Relaxed structures: GaP0.1875Sb0.8125/AlAs0.5Sb0.5 on InP(001)

Each layer is strained to the substrate's lattice, and an alloy is one quasirandom cell.

Bulk GaP0.1875Sb0.8125, strained in its (001) plane (16 Ga, 3 P and 13 Sb atoms), relaxed in r2SCAN+rVV10:
32
Lattice="8.3226 0 0 0 8.3226 0 0 0 12.1183" pbc="T T T"
Ga 0.029 4.165 0.714
Ga 4.132 4.142 0.753
Ga 0.143 0.008 0.889
Ga 4.004 0.03 0.919
P 2.05 0.038 2.323
Sb 6.259 0.023 2.305
Sb 2.056 4.144 2.314
Sb 6.268 4.123 2.309
Ga 2.069 6.393 3.663
Ga 1.963 1.954 3.8
Ga 6.241 6.259 3.82
Ga 6.406 2.038 3.95
P 0.069 2.011 5.303
Sb 4.136 2.033 5.303
Sb 0.048 6.268 5.301
Sb 4.104 6.299 5.3
Ga 0.043 3.998 6.654
Ga 0.127 0.117 6.808
Ga 4.144 4.163 6.78
Ga 4.011 0.01 6.938
P 2.044 0.029 8.281
Sb 6.257 0.023 8.29
Sb 2.058 4.145 8.298
Sb 6.28 4.137 8.294
Ga 2.075 1.937 9.712
Ga 2.052 6.398 9.687
Ga 6.237 2.053 9.887
Ga 6.261 6.271 9.853
Sb 0.052 2.029 11.359
Sb 4.099 2.029 11.359
Sb 0.053 6.305 11.363
Sb 4.104 6.299 11.363

A superlattice of the two layers (24 Al, 14 As, 24 Ga, 5 P and 29 Sb atoms), relaxed in r2SCAN:
96
Lattice="8.3226 0 0 0 8.3226 0 0 0 35.989" pbc="T T T"
Ga 8.315 4.158 0.603
Ga 0.104 0.016 0.747
Ga 4.173 4.02 0.725
Ga 4.037 0.116 0.862
P 2.028 0.063 2.209
Sb 2.038 4.125 2.213
Sb 6.275 0.044 2.265
Sb 6.289 4.097 2.286
Ga 2.068 6.397 3.559
Ga 1.934 1.955 3.736
Ga 6.24 6.259 3.765
Ga 6.429 2.033 3.938
Sb 0.059 6.271 5.24
Sb 4.092 6.301 5.239
P 0.079 2.011 5.295
Sb 4.124 2.032 5.251
Ga 0.049 4.01 6.634
Ga 4.14 4.165 6.742
Ga 0.129 0.106 6.788
Ga 4.004 0.009 6.901
P 2.047 0.026 8.269
Sb 6.252 0.02 8.278
Sb 2.064 4.148 8.285
Sb 6.275 4.142 8.279
Ga 2.076 1.936 9.71
Ga 2.055 6.4 9.687
Ga 6.237 2.054 9.89
Ga 6.259 6.272 9.862
Sb 0.059 2.026 11.376
Sb 4.092 2.026 11.376
Sb 0.059 6.308 11.378
Sb 4.097 6.302 11.38
Ga 4.115 4.144 12.894
Ga 0.045 4.167 12.859
Ga 0.149 0.007 13.049
Ga 3.995 0.029 13.074
Sb 6.264 4.129 14.427
P 2.05 0.033 14.517
Sb 6.253 0.02 14.458
Sb 2.057 4.153 14.498
Ga 2.069 6.392 15.895
Ga 1.961 1.96 16.005
Ga 6.241 6.245 15.965
Ga 6.381 2.058 16.077
P 0.013 2.03 17.471
Sb 4.16 2.045 17.506
Sb 0.008 6.267 17.509
Sb 4.146 6.286 17.512
Al 8.275 3.979 18.877
Al 8.314 0.158 18.987
Al 4.239 4.159 19.054
Al 4.168 0.013 19.167
As 6.31 4.114 20.412
As 6.296 0.043 20.455
As 2.027 0.056 20.459
Sb 2.038 4.125 20.504
Al 6.364 6.239 21.767
Al 6.261 2.078 21.886
Al 1.947 6.376 21.899
Al 2.072 1.964 22.02
As 4.207 2.031 23.321
As 8.285 2.048 23.34
Sb 4.195 6.269 23.315
As 8.273 6.283 23.335
Al 8.312 4.163 24.662
Al 8.218 0.009 24.774
Al 4.166 4.032 24.756
Al 4.284 0.108 24.87
Sb 2.057 0.035 26.327
As 6.285 0.05 26.312
Sb 2.044 4.117 26.318
Sb 6.272 4.134 26.326
Al 6.247 6.374 27.749
Al 6.352 1.969 27.87
Al 2.085 6.234 27.881
Al 1.951 2.078 28
Sb 4.198 2.05 29.422
As 8.265 2.037 29.439
Sb 4.215 6.28 29.428
Sb 8.278 6.266 29.424
Al 8.184 4.045 30.881
Al 8.312 0.097 30.981
Al 4.323 4.16 30.988
Al 4.163 0.009 31.088
As 2.044 0.039 32.41
As 6.273 0.028 32.421
Sb 2.059 4.138 32.358
As 6.289 4.128 32.487
Al 1.971 6.336 33.819
Al 6.352 6.279 33.803
Al 2.076 2.002 33.91
Al 6.251 2.034 33.891
As 0.007 2.042 35.27
As 4.154 2.024 35.275
As 0.007 6.289 35.282
Sb 4.156 6.271 35.32
